Relaxed structures from a DFT study of these cases:
- interstitial Cl in Al3Ta (I4/mmm)
- off-center Cl on Ta's site in Al3Ta (I4/mmm)
- off-center Cl on Al's site in Al3Ta (I4/mmm)

They can include metastable forms and reference structures, such as a clean host or a free molecule. Learned potentials proposed many of the starting structures, and made any amorphous part.

A periodic cell (Al192ClTa63), relaxed in r2SCAN:
256
Lattice="0 0 -17.0105 15.3416 0 -8.5053 0 -15.3416 -8.5053" pbc="T T T"
Ta 13.427 -13.427 -29.798
Al 7.668 -13.42 -27.644
Al 11.499 -13.421 -27.639
Al 9.585 -11.503 -27.641
Al 13.421 -11.499 -27.639
Al 11.503 -9.585 -27.641
Al 13.42 -7.668 -27.644
Al 5.76 -13.415 -25.521
Al 9.586 -13.424 -25.512
Al 13.425 -13.425 -25.51
Ta 7.674 -11.504 -25.516
Ta 11.51 -11.51 -25.52
Al 9.59 -9.59 -25.517
Al 13.424 -9.586 -25.512
Ta 11.504 -7.674 -25.516
Al 13.415 -5.76 -25.521
Al 3.864 -13.384 -23.402
Al 7.669 -13.424 -23.39
Al 11.506 -13.426 -23.389
Al 1.958 -11.477 -23.402
Al 5.768 -11.493 -23.388
Al 9.589 -11.507 -23.391
Al 13.426 -11.506 -23.389
Al 3.849 -9.574 -23.388
Al 7.675 -9.585 -23.39
Al 11.507 -9.589 -23.391
Al 5.757 -7.667 -23.39
Al 9.585 -7.675 -23.39
Al 13.424 -7.669 -23.39
Al 7.667 -5.757 -23.39
Al 11.493 -5.768 -23.388
Al 13.384 -3.864 -23.402
Al 9.574 -3.849 -23.388
Al 11.477 -1.958 -23.402
Al 0 -13.236 -23.324
Al 13.236 0 -23.324
Ta 1.915 -13.427 -21.293
Ta 5.762 -13.416 -21.257
Ta 9.588 -13.423 -21.268
Ta 13.427 -13.427 -21.255
Al 3.842 -11.5 -21.265
Al 7.675 -11.502 -21.263
Al 11.507 -11.507 -21.264
Ta 1.926 -9.579 -21.257
Ta 5.756 -9.585 -21.261
Ta 9.588 -9.588 -21.266
Ta 13.423 -9.588 -21.268
Al 3.84 -7.667 -21.263
Al 7.671 -7.671 -21.263
Al 11.502 -7.675 -21.263
Ta 5.753 -5.753 -21.266
Ta 9.585 -5.756 -21.261
Ta 13.416 -5.762 -21.257
Al 7.667 -3.84 -21.263
Al 11.5 -3.842 -21.265
Ta 9.579 -1.926 -21.257
Ta 13.427 -1.915 -21.293
Al 0 -11.475 -21.215
Al 11.475 0 -21.215
Al 0 -13.426 -19.135
Al 3.843 -13.421 -19.134
Al 7.673 -13.42 -19.138
Al 11.495 -13.411 -19.136
Al 1.921 -11.499 -19.134
Al 5.756 -11.503 -19.136
Al 9.583 -11.5 -19.141
Al 13.411 -11.495 -19.136
Al 0 -9.575 -19.131
Al 3.838 -9.585 -19.136
Al 7.67 -9.586 -19.138
Al 11.5 -9.583 -19.141
Al 1.922 -7.668 -19.138
Al 5.756 -7.672 -19.138
Al 9.586 -7.67 -19.138
Al 13.42 -7.673 -19.138
Al 0 -5.752 -19.142
Al 3.842 -5.759 -19.141
Al 7.672 -5.756 -19.138
Al 11.503 -5.756 -19.136
Al 1.931 -3.847 -19.136
Al 5.759 -3.842 -19.141
Al 9.585 -3.838 -19.136
Al 13.421 -3.843 -19.134
Al 3.847 -1.931 -19.136
Al 7.668 -1.922 -19.138
Al 11.499 -1.921 -19.134
Al 5.752 0 -19.142
Al 9.575 0 -19.131
Al 13.426 0 -19.135
Al 1.916 -13.425 -17.005
Al 5.756 -13.424 -17.007
Al 9.582 -13.415 -17.016
Al 13.428 -13.428 -17.039
Ta 0 -11.507 -17.013
Ta 3.831 -11.51 -17.014
Ta 7.668 -11.504 -17.011
Ta 11.489 -11.489 -17.015
Al 1.918 -9.586 -17.007
Al 5.752 -9.59 -17.012
Al 9.582 -9.582 -17.014
Al 13.415 -9.582 -17.016
Ta 0 -7.66 -17.009
Ta 3.838 -7.674 -17.011
Ta 7.671 -7.671 -17.011
Ta 11.504 -7.668 -17.011
Al 1.927 -5.76 -17.016
Al 5.759 -5.759 -17.014
Al 9.59 -5.752 -17.012
Al 13.424 -5.756 -17.007
Ta 3.853 -3.853 -17.015
Ta 0 -3.842 -17.007
Ta 7.674 -3.838 -17.011
Ta 11.51 -3.831 -17.014
Al 1.914 -1.914 -17.039
Al 5.76 -1.927 -17.016
Al 9.586 -1.918 -17.007
Al 13.425 -1.916 -17.005
Ta 3.842 0 -17.007
Ta 7.66 0 -17.009
Ta 11.507 0 -17.013
Cl 0 0 -16.037
Al 0 -13.428 -14.877
Al 3.836 -13.426 -14.883
Al 7.672 -13.424 -14.884
Al 11.477 -13.384 -14.897
Al 1.915 -11.506 -14.883
Al 5.753 -11.507 -14.886
Al 9.574 -11.493 -14.883
Al 13.384 -11.477 -14.897
Al 0 -9.587 -14.884
Al 3.835 -9.589 -14.886
Al 7.667 -9.585 -14.885
Al 11.493 -9.574 -14.883
Al 1.918 -7.669 -14.884
Al 5.757 -7.675 -14.885
Al 9.585 -7.667 -14.885
Al 13.424 -7.672 -14.884
Al 3.849 -5.768 -14.883
Al 7.675 -5.757 -14.885
Al 11.507 -5.753 -14.886
Al 0 -5.743 -14.872
Al 1.958 -3.864 -14.897
Al 5.768 -3.849 -14.883
Al 9.589 -3.835 -14.886
Al 13.426 -3.836 -14.883
Al 3.864 -1.958 -14.897
Al 7.669 -1.918 -14.884
Al 11.506 -1.915 -14.883
Al 5.743 0 -14.872
Al 9.587 0 -14.884
Al 13.428 0 -14.877
Al 0 -2.105 -14.819
Al 2.105 0 -14.819
Ta 5.754 -13.423 -12.763
Ta 9.579 -13.416 -12.752
Al 3.835 -11.507 -12.759
Al 7.667 -11.502 -12.758
Al 11.5 -11.5 -12.759
Ta 1.919 -9.588 -12.763
Ta 5.753 -9.588 -12.761
Ta 9.585 -9.585 -12.756
Ta 13.416 -9.579 -12.752
Al 0 -7.674 -12.759
Al 3.84 -7.675 -12.758
Al 7.671 -7.671 -12.758
Al 11.502 -7.667 -12.758
Ta 1.926 -5.762 -12.752
Ta 5.756 -5.756 -12.756
Ta 9.588 -5.753 -12.761
Ta 13.423 -5.754 -12.763
Al 3.842 -3.842 -12.759
Al 7.675 -3.84 -12.758
Al 11.507 -3.835 -12.759
Ta 1.915 -1.915 -12.788
Ta 5.762 -1.926 -12.752
Ta 9.588 -1.919 -12.763
Al 7.674 0 -12.759
Ta 1.915 -13.427 -12.749
Al 0 -11.506 -12.742
Al 0 -3.866 -12.71
Ta 13.427 -1.915 -12.749
Al 0 0 -12.747
Al 3.866 0 -12.71
Al 11.506 0 -12.742
Al 0 -13.399 -10.62
Al 3.847 -13.411 -10.631
Al 1.931 -11.495 -10.631
Al 5.759 -11.5 -10.636
Al 0 -9.59 -10.636
Al 3.842 -9.583 -10.636
Al 7.672 -9.586 -10.633
Al 1.922 -7.673 -10.633
Al 5.756 -7.67 -10.633
Al 9.586 -7.672 -10.633
Al 0 -5.766 -10.625
Al 3.838 -5.756 -10.631
Al 7.67 -5.756 -10.633
Al 11.5 -5.759 -10.636
Al 1.921 -3.843 -10.629
Al 5.756 -3.838 -10.631
Al 9.583 -3.842 -10.636
Al 13.411 -3.847 -10.631
Al 0 -1.916 -10.629
Al 3.843 -1.921 -10.629
Al 7.673 -1.922 -10.633
Al 11.495 -1.931 -10.631
Al 1.916 0 -10.629
Al 5.766 0 -10.625
Al 9.59 0 -10.636
Al 13.399 0 -10.62
Al 1.914 -13.428 -8.534
Ta 0 -11.5 -8.502
Ta 3.853 -11.489 -8.51
Al 1.927 -9.582 -8.51
Al 5.759 -9.582 -8.509
Ta 0 -7.681 -8.504
Ta 3.838 -7.668 -8.506
Ta 7.671 -7.671 -8.506
Al 1.918 -5.756 -8.502
Al 5.752 -5.752 -8.507
Al 9.582 -5.759 -8.509
Ta 11.489 -3.853 -8.51
Ta 0 -3.834 -8.508
Ta 3.831 -3.831 -8.509
Ta 7.668 -3.838 -8.506
Al 1.916 -1.916 -8.499
Al 5.756 -1.918 -8.502
Al 9.582 -1.927 -8.51
Al 13.428 -1.914 -8.534
Ta 0 0 -8.506
Ta 3.834 0 -8.508
Ta 7.681 0 -8.504
Ta 11.5 0 -8.502
Al 0 -9.599 -6.367
Al 1.918 -7.672 -6.379
Al 0 -5.754 -6.379
Al 3.835 -5.753 -6.381
Al 1.915 -3.836 -6.378
Al 5.753 -3.835 -6.381
Al 0 -1.913 -6.372
Al 3.836 -1.915 -6.378
Al 7.672 -1.918 -6.379
Al 1.913 0 -6.372
Al 5.754 0 -6.379
Al 9.599 0 -6.367
Al 0 -7.667 -4.254
Ta 1.919 -5.754 -4.258
Al 3.835 -3.835 -4.254
Ta 5.754 -1.919 -4.258
Al 7.667 0 -4.254
Al 0 -3.836 -4.237
Ta 1.915 -1.915 -4.244
Al 0 0 -4.162
Al 3.836 0 -4.237
Al 0 -1.943 -2.115
Al 1.943 0 -2.115

A periodic cell (Al191ClTa64), relaxed in r2SCAN:
256
Lattice="0 0 -17.0105 15.3416 0 -8.5053 0 -15.3416 -8.5053" pbc="T T T"
Al 13.424 -15.286 -31.842
Al 11.498 -15.334 -29.767
Ta 13.424 -13.413 -29.752
Al 7.67 -13.423 -27.64
Al 11.504 -13.424 -27.638
Al 9.588 -11.506 -27.64
Al 13.424 -11.506 -27.641
Al 11.507 -9.588 -27.64
Al 13.424 -7.67 -27.639
Ta 0.091 -15.313 -25.516
Al 5.754 -13.423 -25.516
Al 9.589 -13.425 -25.516
Al 13.424 -13.423 -25.516
Ta 7.67 -11.505 -25.516
Ta 11.506 -11.507 -25.516
Al 9.589 -9.588 -25.516
Al 13.424 -9.587 -25.516
Ta 11.511 -7.678 -25.516
Ta 15.337 -7.678 -25.516
Al 13.424 -5.715 -25.516
Al 1.933 -15.331 -23.388
Al 0.014 -13.423 -23.394
Al 3.842 -13.418 -23.386
Al 7.67 -13.423 -23.391
Al 11.504 -13.424 -23.393
Al 1.922 -11.5 -23.386
Al 5.755 -11.503 -23.389
Al 9.588 -11.506 -23.391
Al 13.424 -11.506 -23.391
Al 3.837 -9.586 -23.389
Al 7.67 -9.588 -23.39
Al 11.507 -9.588 -23.392
Al 5.751 -7.674 -23.389
Al 9.587 -7.676 -23.389
Al 13.424 -7.67 -23.392
Al 7.662 -5.76 -23.388
Al 11.501 -5.761 -23.395
Al 9.57 -3.853 -23.389
Al 13.424 -3.834 -23.428
Al 11.46 -1.927 -23.374
Al 0.008 -15.334 -21.261
Al 11.498 -15.334 -21.265
Ta 1.925 -13.417 -21.256
Ta 5.753 -13.422 -21.263
Ta 9.581 -13.417 -21.27
Ta 13.424 -13.413 -21.279
Al 0.003 -11.503 -21.264
Al 3.838 -11.503 -21.259
Al 7.668 -11.503 -21.268
Al 11.503 -11.503 -21.263
Ta 1.919 -9.589 -21.263
Ta 5.753 -9.588 -21.263
Ta 9.587 -9.589 -21.263
Ta 13.424 -9.589 -21.262
Al 0 -7.671 -21.258
Al 3.836 -7.673 -21.264
Al 7.67 -7.673 -21.262
Al 11.507 -7.671 -21.269
Ta 5.753 -5.757 -21.263
Ta 9.583 -5.76 -21.258
Ta 13.424 -5.753 -21.263
Al 3.839 -3.84 -21.262
Al 7.668 -3.84 -21.264
Al 11.502 -3.837 -21.279
Ta 9.58 -1.919 -21.253
Ta 13.424 -1.907 -21.304
Al 13.424 -15.286 -19.189
Al 9.573 -15.331 -19.138
Al 0.002 -13.424 -19.133
Al 3.836 -13.423 -19.135
Al 7.664 -13.418 -19.141
Al 11.492 -13.423 -19.132
Al 1.918 -11.506 -19.135
Al 5.752 -11.503 -19.137
Al 9.584 -11.5 -19.14
Al 13.424 -11.516 -19.137
Al -0.001 -9.588 -19.135
Al 3.836 -9.588 -19.136
Al 7.669 -9.586 -19.138
Al 11.508 -9.59 -19.136
Al 15.34 -9.59 -19.136
Al 1.919 -7.676 -19.137
Al 5.755 -7.674 -19.137
Al 9.59 -7.671 -19.137
Al 13.424 -7.672 -19.138
Al 0.006 -5.761 -19.132
Al 3.845 -5.76 -19.138
Al 7.672 -5.755 -19.136
Al 11.508 -5.753 -19.14
Al 15.34 -5.753 -19.14
Al 1.936 -3.853 -19.137
Al 5.754 -3.836 -19.136
Al 9.59 -3.837 -19.137
Al 13.424 -3.835 -19.144
Al 3.835 -1.919 -19.138
Al 7.67 -1.919 -19.135
Al 11.506 -1.918 -19.14
Al 5.751 -0.001 -19.135
Al 9.587 0.001 -19.134
Al 13.424 0.001 -19.138
Ta 11.415 -15.313 -17.011
Al 13.424 -13.461 -17.011
Al 1.917 -13.425 -17.011
Al 5.753 -13.423 -17.011
Al 9.553 -13.386 -17.011
Ta 0 -11.507 -17.011
Ta 3.836 -11.505 -17.011
Ta 7.66 -11.494 -17.011
Ta 11.5 -11.507 -17.011
Al 1.917 -9.588 -17.011
Al 5.752 -9.586 -17.011
Al 9.588 -9.585 -17.011
Al 13.424 -9.595 -17.011
Ta 3.842 -7.677 -17.011
Ta 7.672 -7.671 -17.011
Ta 11.508 -7.673 -17.011
Al 1.934 -5.77 -17.011
Al 5.756 -5.756 -17.011
Al 9.591 -5.752 -17.011
Al 13.424 -5.754 -17.011
Ta 0.076 -3.909 -17.011
Ta 3.85 -3.836 -17.011
Ta 7.673 -3.836 -17.011
Ta 11.51 -3.834 -17.011
Ta 15.338 -3.834 -17.011
Al 1.904 -1.943 -17.011
Al 5.754 -1.919 -17.011
Al 9.588 -1.919 -17.011
Al 13.424 -1.917 -17.011
Ta 3.826 -0.002 -17.011
Ta 7.667 0 -17.011
Ta 11.507 -0.004 -17.011
Al 9.573 -15.331 -14.883
Al 0.002 -13.424 -14.888
Al 3.836 -13.423 -14.886
Al 7.664 -13.418 -14.88
Al 11.492 -13.423 -14.889
Al 1.918 -11.506 -14.886
Al 5.752 -11.503 -14.884
Al 9.584 -11.5 -14.881
Al 13.424 -11.516 -14.884
Al -0.001 -9.588 -14.886
Al 3.836 -9.588 -14.885
Al 7.669 -9.586 -14.883
Al 11.508 -9.59 -14.885
Al 15.34 -9.59 -14.885
Al 1.919 -7.676 -14.884
Al 5.755 -7.674 -14.884
Al 9.59 -7.671 -14.884
Al 13.424 -7.672 -14.884
Al 0.006 -5.761 -14.889
Al 3.845 -5.76 -14.883
Al 7.672 -5.755 -14.885
Al 11.508 -5.753 -14.882
Al 15.34 -5.753 -14.882
Al 1.936 -3.853 -14.884
Al 5.754 -3.836 -14.885
Al 9.59 -3.837 -14.884
Al 13.424 -3.835 -14.877
Al 0.046 -1.927 -14.869
Al 3.835 -1.919 -14.883
Al 7.67 -1.919 -14.886
Al 11.506 -1.918 -14.881
Al 5.751 -0.001 -14.886
Al 9.587 0.001 -14.887
Al 13.424 0.001 -14.883
Al 0.008 -15.334 -12.76
Ta 1.925 -13.417 -12.765
Ta 5.753 -13.422 -12.758
Ta 9.581 -13.417 -12.751
Al 0.003 -11.503 -12.757
Al 3.838 -11.503 -12.762
Al 7.668 -11.503 -12.753
Al 11.503 -11.503 -12.758
Ta 1.919 -9.589 -12.758
Ta 5.753 -9.588 -12.758
Ta 9.587 -9.589 -12.758
Ta 13.424 -9.589 -12.759
Al 0 -7.671 -12.763
Al 3.836 -7.673 -12.757
Al 7.67 -7.673 -12.759
Al 11.507 -7.671 -12.752
Ta 1.923 -5.76 -12.753
Ta 5.753 -5.757 -12.758
Ta 9.583 -5.76 -12.763
Ta 13.424 -5.753 -12.758
Al 0.004 -3.837 -12.773
Al 3.839 -3.84 -12.759
Al 7.668 -3.84 -12.757
Ta 5.753 -1.917 -12.758
Ta 9.58 -1.919 -12.768
Al 3.839 0.002 -12.757
Al 7.667 0.002 -12.759
Al 11.502 -3.837 -12.742
Ta 1.926 -1.919 -12.748
Ta 13.424 -1.907 -12.717
Al 1.933 -15.331 -10.633
Al 0.014 -13.423 -10.627
Al 3.842 -13.418 -10.635
Al 1.922 -11.5 -10.635
Al 5.755 -11.503 -10.632
Al 3.837 -9.586 -10.632
Al 7.67 -9.588 -10.631
Al 1.916 -7.671 -10.632
Al 5.751 -7.674 -10.632
Al 9.587 -7.676 -10.632
Al 3.834 -5.755 -10.631
Al 7.662 -5.76 -10.633
Al 11.501 -5.761 -10.626
Al 9.57 -3.853 -10.632
Al 1.917 -3.837 -10.632
Al 5.752 -3.836 -10.631
Al 13.424 -3.834 -10.593
Al 0.001 -1.918 -10.635
Al 3.836 -1.919 -10.63
Al 7.671 -1.919 -10.632
Al 11.46 -1.927 -10.647
Al 1.919 0.001 -10.629
Al 5.755 -0.001 -10.63
Al 1.953 -13.386 -8.505
Ta 0.006 -11.507 -8.505
Ta 3.846 -11.494 -8.505
Al 1.918 -9.585 -8.505
Al 5.755 -9.586 -8.505
Ta -0.001 -7.673 -8.505
Ta 3.834 -7.671 -8.505
Ta 7.665 -7.677 -8.505
Al 1.915 -5.752 -8.505
Al 5.75 -5.756 -8.505
Al 9.573 -5.77 -8.505
Ta 11.43 -3.909 -8.505
Ta 3.833 -3.836 -8.505
Ta 7.656 -3.836 -8.505
Al 1.918 -1.919 -8.505
Al 5.753 -1.919 -8.505
Al 9.602 -1.943 -8.505
Cl 13.424 -1.456 -8.505
Ta -0.001 -0.004 -8.505
Ta 3.839 0 -8.505
Ta 7.681 -0.002 -8.505
Al 1.916 -7.671 -6.379
Al 3.834 -5.755 -6.38
Al 1.917 -3.837 -6.379
Al 5.752 -3.836 -6.38
Al 0.001 -1.918 -6.376
Al 3.836 -1.919 -6.381
Al 7.671 -1.919 -6.378
Al 1.919 0.001 -6.382
Al 5.755 -0.001 -6.381
Ta 1.923 -5.76 -4.258
Ta 1.926 -1.919 -4.262
Ta 5.753 -1.917 -4.253
Al 3.839 0.002 -4.254
Al 7.667 0.002 -4.251
Al 0.004 -3.837 -4.237
Al 0.046 -1.927 -2.142

A periodic cell (Al191ClTa64), relaxed in r2SCAN:
256
Lattice="0 0 -17.0105 15.3416 0 -8.5053 0 -15.3416 -8.5053" pbc="T T T"
Al 13.432 -15.296 -31.878
Al 11.506 -15.338 -29.759
Ta 13.417 -13.414 -29.758
Al 7.666 -13.428 -27.644
Al 11.505 -13.421 -27.64
Al 9.585 -11.508 -27.643
Al 13.421 -11.504 -27.641
Al 11.503 -9.588 -27.644
Al 13.424 -7.672 -27.648
Al 1.934 -13.398 -25.509
Al 5.748 -13.426 -25.52
Al 9.585 -13.425 -25.519
Al 13.424 -13.423 -25.508
Ta 7.669 -11.507 -25.518
Ta 11.503 -11.506 -25.518
Al 9.585 -9.591 -25.518
Al 13.424 -9.587 -25.519
Ta 11.5 -7.68 -25.517
Al 13.408 -5.779 -25.509
Ta 11.519 -3.835 -25.516
Al 13.411 -1.918 -25.288
Al 1.909 -15.296 -23.373
Al 5.751 -15.339 -23.393
Al 0 -13.392 -23.359
Al 3.844 -13.417 -23.388
Al 7.669 -13.425 -23.393
Al 11.503 -13.424 -23.397
Al 1.926 -11.496 -23.384
Al 5.755 -11.503 -23.391
Al 9.586 -11.507 -23.393
Al 13.425 -11.506 -23.394
Al 3.839 -9.586 -23.391
Al 7.671 -9.589 -23.392
Al 11.502 -9.591 -23.391
Al 5.756 -7.67 -23.393
Al 9.586 -7.674 -23.391
Al 13.416 -7.681 -23.384
Al 7.673 -5.752 -23.393
Al 11.498 -5.76 -23.388
Al 13.432 -3.881 -23.373
Al 9.591 -3.838 -23.393
Al 11.49 -1.918 -23.363
Al 3.835 -15.338 -21.254
Al 11.494 -15.331 -21.282
Ta 1.925 -13.414 -21.253
Ta 5.754 -13.423 -21.264
Ta 9.581 -13.42 -21.269
Ta 13.42 -13.411 -21.281
Al 0 -11.5 -21.256
Al 3.841 -11.502 -21.259
Al 7.669 -11.506 -21.265
Al 11.502 -11.505 -21.27
Ta 1.92 -9.588 -21.264
Ta 5.757 -9.588 -21.265
Ta 9.585 -9.589 -21.265
Ta 13.421 -9.589 -21.264
Al 0 -7.674 -21.263
Al 3.84 -7.672 -21.27
Al 7.672 -7.671 -21.265
Al 11.501 -7.675 -21.259
Ta 5.761 -5.757 -21.269
Ta 9.587 -5.754 -21.264
Ta 13.417 -5.763 -21.253
Al 7.672 -3.834 -21.265
Al 11.506 -3.839 -21.254
Ta 5.757 -1.918 -21.264
Ta 9.592 -1.918 -21.264
Ta 13.429 -1.918 -21.265
Al 0 -15.329 -21.239
Al 13.389 -15.301 -19.176
Al 0 -5.742 -19.154
Al 1.953 -3.876 -19.176
Al 0 -13.42 -19.13
Al 3.837 -13.421 -19.135
Al 7.675 -13.428 -19.138
Al 11.5 -13.412 -19.148
Al 1.92 -11.504 -19.135
Al 5.756 -11.508 -19.138
Al 9.585 -11.503 -19.139
Al 13.424 -11.505 -19.143
Al 0 -9.587 -19.137
Al 3.839 -9.588 -19.138
Al 7.671 -9.589 -19.139
Al 11.503 -9.589 -19.138
Al 1.918 -7.672 -19.143
Al 5.757 -7.674 -19.139
Al 9.585 -7.67 -19.138
Al 13.421 -7.673 -19.135
Al 3.842 -5.765 -19.148
Al 11.505 -5.756 -19.135
Al 7.666 -5.749 -19.138
Al 5.741 -3.828 -19.142
Al 9.587 -3.835 -19.136
Al 13.423 -3.837 -19.131
Al 3.777 -1.918 -19.132
Al 7.666 -1.918 -19.138
Al 11.508 -1.918 -19.134
Al 5.741 -0.008 -19.142
Al 9.587 0 -19.136
Al 13.423 0.001 -19.131
Al 1.917 -13.423 -17.002
Al 5.757 -13.425 -17.014
Al 9.594 -13.426 -17.015
Al 13.408 -13.398 -17.004
Ta 0 -11.502 -17.013
Ta 3.838 -11.506 -17.013
Ta 7.672 -11.507 -17.013
Ta 11.5 -11.497 -17.012
Al 1.918 -9.587 -17.014
Al 5.757 -9.591 -17.012
Al 9.585 -9.586 -17.012
Al 13.424 -9.59 -17.014
Ta 0 -7.667 -17.013
Ta 3.842 -7.68 -17.012
Ta 7.669 -7.67 -17.013
Ta 11.503 -7.671 -17.013
Al 1.934 -5.779 -17.004
Al 5.748 -5.751 -17.015
Al 9.585 -5.752 -17.014
Al 13.424 -5.754 -17.002
Ta 0 -3.96 -16.972
Ta 3.823 -3.835 -17.011
Ta 7.664 -3.833 -17.014
Ta 11.502 -3.836 -17.016
Al 5.738 -1.918 -17.024
Al 9.585 -1.918 -17.009
Al 13.425 -1.918 -16.999
Ta 3.823 0 -17.011
Ta 7.664 -0.003 -17.014
Ta 11.502 0.001 -17.016
Al 1.93 -1.918 -16.783
Al 9.591 -15.339 -14.887
Al 0 -13.428 -14.889
Al 3.838 -13.424 -14.891
Al 7.673 -13.425 -14.888
Al 11.498 -13.417 -14.882
Al 1.917 -11.506 -14.888
Al 5.756 -11.507 -14.888
Al 9.586 -11.503 -14.886
Al 13.416 -11.496 -14.879
Al 0 -9.588 -14.885
Al 3.839 -9.591 -14.886
Al 7.671 -9.589 -14.887
Al 11.502 -9.586 -14.886
Al 1.926 -7.681 -14.879
Al 5.755 -7.674 -14.886
Al 9.586 -7.67 -14.888
Al 13.425 -7.671 -14.888
Al 0 -5.785 -14.854
Al 3.844 -5.76 -14.882
Al 7.669 -5.752 -14.888
Al 11.503 -5.753 -14.891
Al 1.909 -3.881 -14.868
Al 5.751 -3.838 -14.887
Al 9.584 -3.833 -14.889
Al 13.429 -3.832 -14.881
Al 0 -1.918 -14.851
Al 3.852 -1.918 -14.858
Al 7.666 -1.918 -14.887
Al 11.509 -1.918 -14.884
Al 9.584 -0.002 -14.889
Al 13.429 -0.004 -14.881
Al 3.847 -15.331 -12.776
Ta 1.921 -13.411 -12.775
Ta 5.761 -13.42 -12.764
Ta 9.587 -13.423 -12.759
Al 0 -11.503 -12.758
Al 3.84 -11.505 -12.764
Al 7.672 -11.506 -12.76
Al 11.501 -11.502 -12.754
Ta 1.92 -9.589 -12.759
Ta 5.757 -9.589 -12.76
Ta 9.585 -9.588 -12.76
Ta 13.421 -9.588 -12.759
Al 0 -7.677 -12.751
Al 3.841 -7.675 -12.754
Al 7.669 -7.671 -12.76
Al 11.502 -7.672 -12.764
Ta 5.754 -5.754 -12.759
Ta 9.581 -5.757 -12.764
Ta 13.42 -5.766 -12.775
Al 7.67 -3.834 -12.759
Al 11.494 -3.846 -12.776
Ta 1.913 -1.918 -12.76
Ta 5.749 -1.918 -12.759
Ta 9.585 -1.918 -12.758
Ta 13.38 -1.918 -12.788
Al 7.67 -0.001 -12.759
Ta 1.925 -5.763 -12.747
Al 0 -3.848 -12.734
Al 3.835 -3.839 -12.748
Al 1.953 -15.301 -10.67
Al 13.389 -3.876 -10.67
Al 0 -13.435 -10.648
Al 3.842 -13.412 -10.643
Al 1.918 -11.505 -10.638
Al 5.757 -11.503 -10.634
Al 0 -9.59 -10.632
Al 3.839 -9.589 -10.633
Al 7.671 -9.589 -10.633
Al 1.92 -7.673 -10.63
Al 5.756 -7.67 -10.632
Al 9.585 -7.674 -10.634
Al 0 -5.757 -10.625
Al 3.837 -5.756 -10.629
Al 11.5 -5.765 -10.643
Al 7.675 -5.749 -10.633
Al 1.918 -3.837 -10.625
Al 5.755 -3.835 -10.63
Al 9.6 -3.828 -10.637
Al 0 -1.918 -10.627
Al 3.834 -1.918 -10.629
Al 7.675 -1.918 -10.633
Al 11.564 -1.918 -10.627
Al 1.918 0.001 -10.625
Al 5.755 0 -10.63
Al 9.6 -0.008 -10.637
Ta 0 -15.217 -8.466
Ta 0 -11.51 -8.507
Ta 3.842 -11.497 -8.506
Al 1.918 -9.59 -8.509
Al 5.757 -9.586 -8.507
Ta 0 -7.675 -8.508
Ta 3.838 -7.671 -8.508
Ta 7.672 -7.67 -8.508
Al 1.917 -5.754 -8.497
Al 5.757 -5.752 -8.509
Al 9.594 -5.751 -8.51
Ta 0 -3.837 -8.512
Ta 3.839 -3.836 -8.51
Ta 7.677 -3.833 -8.509
Al 1.917 -1.918 -8.493
Al 5.757 -1.918 -8.503
Al 9.603 -1.918 -8.519
Ta 0 0.001 -8.512
Ta 3.839 0.001 -8.51
Ta 7.677 -0.003 -8.509
Ta 11.519 0 -8.505
Al 0 -9.589 -6.38
Al 1.917 -7.671 -6.383
Al 3.838 -5.753 -6.386
Al 0 -5.75 -6.384
Al 1.913 -3.832 -6.376
Al 5.758 -3.833 -6.384
Al 0 -1.918 -6.361
Al 3.833 -1.918 -6.379
Al 7.676 -1.918 -6.382
Al 1.913 -0.004 -6.376
Al 5.758 -0.002 -6.384
Ta 1.921 -5.766 -4.27
Al 3.847 -3.846 -4.271
Ta 1.962 -1.918 -4.282
Al 7.672 -0.001 -4.254
Al 0 -3.803 -4.192
Al 0 -0.032 -4.192
Cl 0 -1.918 -1.381
